Relaxed structures from a DFT study of interstitial Cl in amorphous In-Ga-Zn oxide (In:Ga:Zn = 2:1:2)

They can include metastable forms and reference structures, such as a clean host or a free molecule. Learned potentials proposed many of the starting structures, and made any amorphous part.

A periodic cell (ClGa14In28O91Zn28, charge -1), relaxed in r2SCAN:
162
Lattice="12.618 0 0 0 12.618 0 0 0 12.618" pbc="T T T"
O 4.106 10.359 0.019
O 8.662 6.637 0.101
In 1.668 9.312 0.097
Zn 5.869 4.252 0.21
Ga 6.922 7.182 0.373
O 11.985 0.074 0.744
O 11.419 5.919 0.732
In 10.676 7.953 0.739
O 4.377 3.155 0.788
O 7.683 3.635 0.819
O 9.548 9.871 0.769
In 9.642 4.695 0.891
O 2.988 7.861 0.898
O 5.645 5.983 1.117
Zn 5.279 1.557 1.239
O 12.384 9.303 1.205
O 6.562 8.69 1.349
O 1.395 5.106 1.403
O 7.149 11.541 1.406
Ga 8.282 0.445 1.515
O 1.759 1.92 1.589
Ga 7.918 9.879 1.68
In 11.023 11.197 1.707
Zn 2.765 3.627 1.774
In 4.283 9.319 1.839
Zn 12.278 1.59 1.935
O 2.252 10.447 2.032
O 11.086 3.233 2.068
O 6.958 1.489 2.282
Zn 12.314 4.832 2.307
Zn 2.435 6.563 2.365
O 9.688 0.025 2.566
O 4.379 0.448 2.561
In 2.224 12.6 2.554
Ga 7.542 3.271 2.714
O 10.274 7.631 2.755
O 8.878 4.846 2.864
Zn 5.957 11.898 2.971
O 0.246 0.034 3.23
O 3.401 4.891 3.181
Zn 5.339 5.637 3.194
In 0.75 9.435 3.173
O 4.058 7.681 3.326
O 8.472 9.73 3.422
O 5.191 10.182 3.493
O 11.481 10.387 3.635
Ga 9.754 6.176 3.713
O 1.192 7.43 3.653
O 6.2 3.919 3.803
Zn 10.426 3.348 3.957
Cl 0.58 2.8 4.069
O 11.418 5.37 4.053
O 8.604 2.508 4.175
Zn 8.917 0.561 4.272
Zn 4.434 1.375 4.282
O 6.385 6.871 4.301
Ga 5.446 8.516 4.41
In 10.2 8.938 4.391
O 7.261 12.059 4.537
O 2.97 12.575 4.684
Ga 2.972 4.4 4.892
Zn 2.959 7.482 5.047
O 1.261 10.295 5.028
Ga 7.821 10.37 5.004
In 12.083 11.989 5.027
In 0.091 6.517 5.303
O 9.23 7.079 5.264
O 3.337 2.672 5.36
In 7.132 3.221 5.643
O 10.186 0.214 5.652
O 5.714 1.602 5.728
O 6.76 9.099 5.678
In 3.223 10.756 5.716
O 1.404 4.803 5.8
O 3.803 5.764 5.85
Ga 7.456 6.768 5.785
O 4.138 8.85 5.801
Zn 2.085 1.116 5.919
O 11.579 8.29 5.902
O 10.667 3.326 5.963
O 9.346 10.015 6.04
Zn 6.302 12.451 6.201
O 8.067 4.999 6.311
O 0.255 0.993 6.469
O 1.604 7.478 6.457
In 0.045 3.391 6.569
O 4.92 11.271 6.85
Zn 9.945 1.782 6.918
In 0.644 9.312 6.883
O 11.919 11.037 7.031
In 9.98 5.138 7.073
O 12.02 5.537 7.159
Zn 5.107 5.707 7.209
Zn 5.494 9.255 7.189
Zn 9.59 11.579 7.244
In 4.44 2.512 7.271
O 6.464 7.082 7.305
O 8.08 2.183 7.365
Zn 2.337 5.769 7.386
O 5.932 3.958 7.499
In 10.252 8.708 7.625
O 2.218 10.459 7.635
O 7.594 11.978 7.556
O 3.012 0.979 7.696
Ga 12.286 12.614 7.961
O 2.951 3.791 8.193
O 10.497 0.421 8.36
Zn 4.359 12.27 8.382
O 10.082 6.813 8.455
Ga 7.437 0.969 8.645
O 0.066 2.834 8.555
O 5.547 1.204 8.748
O 12.238 8.46 8.672
O 9.81 3.913 8.762
In 7.683 3.998 8.806
Ga 12.201 6.526 8.759
O 9.329 9.991 8.899
O 1.446 6.268 9.028
O 4.305 6.3 8.968
O 6.01 9.223 9.033
Zn 7.51 10.594 9.095
In 1.848 2.007 9.154
O 0.845 0.004 9.381
In 6.192 7.116 9.445
In 2.189 10.718 9.642
O 7.735 5.829 9.824
In 3.652 4.567 10.026
O 8.176 12.505 9.967
O 7.452 2.398 10.12
O 4.095 11.466 10.094
Ga 9.969 0.178 10.233
In 11.407 3.4 10.213
O 11.7 5.62 10.331
Ga 2.281 7.287 10.289
O 3.125 8.877 10.376
O 3.231 2.471 10.642
In 9.63 6.215 10.597
Zn 12.086 8.945 10.586
In 5.361 2.1 10.701
O 11.15 1.425 10.856
O 5.517 4.181 10.891
O 10.749 11.296 10.95
In 5.159 9.658 10.963
Zn 9.335 9.925 11.103
O 0.762 10.364 11.128
O 10.4 8.207 11.238
O 7.278 10.294 11.182
O 0.644 3.487 11.434
O 2.825 5.854 11.435
In 12.574 12.405 11.436
O 9.754 4.09 11.523
O 0.81 7.636 11.499
O 5.73 7.573 11.514
Zn 8.505 2.601 11.774
Zn 7.18 12.138 11.779
O 1.994 0.234 11.957
Zn 3.763 12.194 11.972
O 5.484 0.574 12.095
In 0.559 5.516 12.058
Zn 1.889 2.17 12.239
O 8.588 0.798 12.398
Zn 4.192 6.67 12.536

A periodic cell (ClGa14In28O91Zn28, charge -1), relaxed in HSE06:
162
Lattice="12.618 0 0 0 12.618 0 0 0 12.618" pbc="T T T"
O 4.151 10.359 0.011
O 8.659 6.614 0.084
In 1.617 9.29 0.114
Zn 5.858 4.245 0.23
Ga 6.925 7.173 0.355
O 11.412 5.917 0.734
In 10.672 7.944 0.735
O 12.019 0.024 0.761
O 4.375 3.15 0.822
O 7.687 3.637 0.833
O 9.552 9.868 0.764
In 9.643 4.696 0.892
O 2.974 7.877 0.883
O 5.637 5.991 1.099
Zn 5.273 1.543 1.248
O 12.375 9.281 1.221
O 6.589 8.677 1.325
O 1.396 5.12 1.408
O 7.157 11.537 1.399
Ga 8.279 0.439 1.513
O 1.767 1.901 1.596
Ga 7.918 9.874 1.673
In 11.005 11.183 1.706
Zn 2.756 3.627 1.8
In 4.261 9.328 1.824
Zn 12.29 1.574 1.94
O 2.236 10.458 2.024
O 11.103 3.222 2.08
O 6.967 1.486 2.284
Zn 12.314 4.823 2.31
Zn 2.429 6.575 2.377
O 9.687 0.016 2.555
O 4.378 0.445 2.586
In 2.229 12.601 2.595
Ga 7.556 3.262 2.722
O 10.273 7.638 2.744
O 8.909 4.838 2.864
Zn 5.964 11.888 2.964
O 3.394 4.894 3.208
Zn 5.338 5.617 3.192
In 0.754 9.441 3.182
O 0.268 0.066 3.276
O 4.025 7.707 3.317
O 8.491 9.747 3.407
O 5.219 10.158 3.44
O 11.492 10.395 3.626
Ga 9.76 6.186 3.708
O 1.177 7.442 3.663
O 6.225 3.917 3.811
Zn 10.428 3.361 3.964
Cl 0.61 2.831 4.084
O 11.419 5.385 4.06
O 8.611 2.501 4.183
Zn 8.91 0.547 4.261
Zn 4.439 1.381 4.305
O 6.348 6.872 4.303
Ga 5.424 8.522 4.394
In 10.205 8.946 4.375
O 7.255 12.045 4.544
O 2.976 12.57 4.708
Ga 2.955 4.408 4.914
O 1.265 10.287 5.03
Ga 7.822 10.354 4.988
In 12.071 11.997 5.027
Zn 2.948 7.498 5.057
O 9.205 7.117 5.22
In 0.082 6.519 5.312
O 3.352 2.688 5.376
O 10.179 0.197 5.642
In 7.151 3.22 5.649
O 5.727 1.61 5.745
O 6.742 9.105 5.656
O 1.392 4.807 5.829
Ga 7.455 6.765 5.757
O 4.125 8.877 5.786
In 3.195 10.766 5.76
Zn 2.087 1.142 5.914
O 3.784 5.773 5.869
O 11.563 8.289 5.894
O 10.677 3.321 5.982
O 9.341 10.002 6.026
O 8.102 5.003 6.25
Zn 6.301 12.446 6.207
O 0.257 1.014 6.477
O 1.58 7.487 6.455
In 0.04 3.401 6.59
Zn 9.945 1.756 6.897
In 0.621 9.31 6.875
O 4.906 11.277 6.859
O 11.935 11.048 7.002
In 9.969 5.112 7.103
O 11.994 5.545 7.159
Zn 5.124 5.699 7.197
Zn 5.496 9.268 7.174
In 4.456 2.522 7.275
O 6.488 7.07 7.29
Zn 9.589 11.556 7.252
O 8.094 2.189 7.381
Zn 2.339 5.787 7.393
O 5.965 3.955 7.491
In 10.231 8.68 7.604
O 7.586 11.986 7.571
O 3.022 0.996 7.693
O 2.186 10.443 7.65
Ga 12.303 12.609 7.949
O 2.984 3.789 8.202
O 10.519 0.412 8.346
O 10.057 6.808 8.448
Zn 4.359 12.287 8.39
O 0.096 2.868 8.578
Ga 7.441 0.975 8.652
O 12.212 8.453 8.661
O 5.549 1.215 8.757
O 9.796 3.927 8.8
In 7.677 3.986 8.836
Ga 12.193 6.523 8.757
O 9.342 9.998 8.858
O 1.438 6.287 9.025
O 4.336 6.279 8.957
O 6.012 9.21 9.024
In 1.86 1.999 9.144
Zn 7.523 10.59 9.093
In 6.201 7.115 9.424
O 0.85 12.614 9.37
In 2.189 10.7 9.649
O 7.732 5.826 9.82
In 3.66 4.577 10.024
O 8.208 12.53 9.963
O 7.431 2.4 10.136
O 4.086 11.447 10.083
Ga 10.001 0.171 10.204
In 11.419 3.396 10.235
O 11.69 5.623 10.327
Ga 2.256 7.291 10.301
O 3.124 8.864 10.361
O 3.216 2.486 10.634
In 9.627 6.198 10.592
Zn 12.065 8.951 10.57
In 5.34 2.102 10.701
O 11.176 1.41 10.846
O 5.498 4.163 10.909
In 5.161 9.648 10.949
O 10.767 11.289 10.931
Zn 9.337 9.933 11.114
O 0.772 10.351 11.133
O 10.387 8.201 11.243
O 7.278 10.315 11.153
O 2.825 5.86 11.42
In 12.583 12.395 11.44
O 0.617 3.504 11.476
O 9.765 4.079 11.539
O 0.792 7.627 11.505
O 5.741 7.577 11.492
Zn 8.494 2.602 11.785
Zn 7.185 12.158 11.765
O 1.992 0.247 11.911
Zn 3.756 12.175 11.96
O 5.472 0.585 12.086
In 0.546 5.518 12.074
Zn 1.885 2.172 12.241
O 8.588 0.802 12.407
Zn 4.192 6.696 12.516
